Relaxed point defects in HgSe (F-43m)

Each is one defect in a periodic cell, named by the atoms that it adds and removes. Nearby atoms may have rearranged, and its site needn't be the most stable one. Unless it was free, the lattice is the bulk crystal's, which may come from another functional.

One Hg vacancy (Hg26Se27), relaxed in r2SCAN+rVV10:
53
Lattice="-9.2167 0 9.2167 9.2167 -9.2167 0 0 9.2167 9.2167" pbc="T T T"
Se 4.608 -4.608 4.608
Se 1.544 -1.544 4.578
Se -1.544 1.544 4.578
Hg -3.067 -3.067 6.15
Hg 0 0 6.093
Hg 3.067 3.067 6.15
Hg 3.062 -3.062 6.155
Hg -3.062 3.062 6.155
Se 1.544 -4.639 7.673
Se -1.526 -1.526 7.691
Se 4.639 -1.544 7.673
Se -4.639 1.544 7.673
Se 1.526 1.526 7.691
Se -1.544 4.639 7.673
Hg 0 -3.124 9.217
Hg -3.124 0 9.217
Hg 3.124 0 9.217
Hg 0 3.124 9.217
Hg -6.232 2.985 9.336
Hg -2.985 6.232 9.336
Se -7.859 1.358 10.575
Se -1.358 7.859 10.575
Se 1.526 -1.526 10.743
Se -1.526 1.526 10.743
Se -4.608 4.608 10.729
Se -1.544 -4.639 10.76
Se -4.639 -1.544 10.76
Se 4.639 1.544 10.76
Se 1.544 4.639 10.76
Hg -6.232 0.119 12.201
Hg -9.098 2.985 12.201
Hg -0.119 6.232 12.201
Hg -2.985 9.098 12.201
Hg -3.062 -3.062 12.278
Hg 3.067 -3.067 12.284
Hg 0 0 12.341
Hg -3.067 3.067 12.284
Hg 3.062 3.062 12.278
Se -4.608 1.513 13.825
Se -7.704 4.608 13.825
Se -1.513 4.608 13.825
Se -4.608 7.704 13.825
Se -1.544 -1.544 13.855
Se 1.544 1.544 13.855
Hg -2.985 0.119 15.449
Hg -0.119 2.985 15.449
Hg -9.098 6.232 15.449
Hg -6.232 9.098 15.449
Se -4.608 4.608 16.921
Se -1.358 1.358 17.075
Se -7.859 7.859 17.075
Hg -2.985 2.985 18.315
Hg -6.232 6.232 18.315

One Se vacancy (Hg27Se26), relaxed in r2SCAN+rVV10:
53
Lattice="-9.2167 0 9.2167 9.2167 -9.2167 0 0 9.2167 9.2167" pbc="T T T"
Hg 3.027 -3.073 0.046
Hg 3.159 -6.134 3.084
Hg -3.093 0.208 3.306
Hg 3.357 -0.286 3.417
Se -1.327 1.763 4.4
Se 4.588 -4.564 4.654
Se 1.418 -1.482 4.669
Hg -2.941 3.049 6.014
Hg 3.027 -9.172 6.144
Hg 2.961 -3.054 6.164
Hg -0.233 0.208 6.166
Se -4.564 1.558 7.637
Se 1.418 -4.549 7.735
Se 4.638 -1.566 7.651
Se -1.556 -1.521 7.697
Se 1.551 1.521 7.68
Se -1.581 4.653 7.702
Hg 3.357 -5.801 8.932
Hg 8.872 -0.286 8.932
Hg -0.011 3.083 9.131
Hg 3.114 -0.043 9.175
Hg -3.072 0.045 9.263
Hg -3.091 6.163 9.329
Hg -3.093 -5.912 9.426
Hg -0.233 -3.052 9.426
Se 1.551 -1.538 10.738
Se 4.61 1.521 10.738
Se -4.564 -1.581 10.776
Se -1.493 1.543 10.76
Se 1.529 4.565 10.76
Hg -7.809 1.664 10.882
Se -4.663 4.668 10.871
Se -1.596 7.735 10.871
Se -1.327 -4.818 10.98
Hg -2.941 -3.204 12.267
Hg -0.011 -0.087 12.301
Hg -3.055 3.036 12.254
Hg 0.036 6.127 12.254
Hg -6.353 6.165 12.522
Se -7.908 4.399 13.617
Se 1.529 1.543 13.783
Se -1.528 4.6 13.818
Se -4.624 7.696 13.846
Se -1.581 -1.516 13.871
Se -4.663 1.654 13.886
Hg -9.194 6.013 15.23
Hg 0.036 3.036 15.345
Hg -3.055 6.127 15.345
Hg -3.091 0.111 15.381
Hg -6.353 3.305 15.382
Se -4.624 4.628 16.913
Se -7.703 7.636 16.854
Se -1.596 1.654 16.952
